Relaxed structures: Mg4ZrN4

In Mg4ZrN4, one Mg atom in 16 (site 2 of 2) was replaced by Li, Na or Cu. All runs used one cell of 36 atoms, in which the atoms and the lattice relaxed.

Li substituting for Mg (site 2 of 2) in Mg4ZrN4 (P-43m), 1 in 16, spin-polarized, relaxed in PBE (VASP):
{"group": "I-43m", "cell": {"a": 9.849}, "sites": [["Li", "2a", 0, 0, 0], ["Mg", "6b", 0, 0, 0.5], ["Mg", "12d", 0, 0.25, 0.5], ["Mg", "12e", 0, 0, 0.2423], ["N", "8c", 0.1258, 0.1258, 0.8742], ["N", "24g", 0.122, 0.122, 0.3765], ["Zr", "8c", 0.2496, 0.2496, 0.2496]]}

Na substituting for Mg (site 2 of 2) in Mg4ZrN4 (P-43m), 1 in 16, spin-polarized, relaxed in PBE (VASP):
{"group": "I-43m", "cell": {"a": 9.916}, "sites": [["Mg", "6b", 0, 0, 0.5], ["Mg", "12d", 0, 0.25, 0.5], ["Mg", "12e", 0, 0, 0.247], ["N", "8c", 0.1313, 0.1313, 0.8687], ["N", "24g", 0.1212, 0.1212, 0.377], ["Na", "2a", 0, 0, 0], ["Zr", "8c", 0.2471, 0.2471, 0.2471]]}

Cu substituting for Mg (site 2 of 2) in Mg4ZrN4 (P-43m), 1 in 16, spin-polarized, relaxed in PBE (VASP):
{"group": "I-43m", "cell": {"a": 9.867}, "sites": [["Cu", "2a", 0, 0, 0], ["Mg", "6b", 0, 0, 0.5], ["Mg", "12d", 0, 0.25, 0.5], ["Mg", "12e", 0, 0, 0.2453], ["N", "8c", 0.1265, 0.1265, 0.8735], ["N", "24g", 0.122, 0.122, 0.3763], ["Zr", "8c", 0.2488, 0.2488, 0.2488]]}
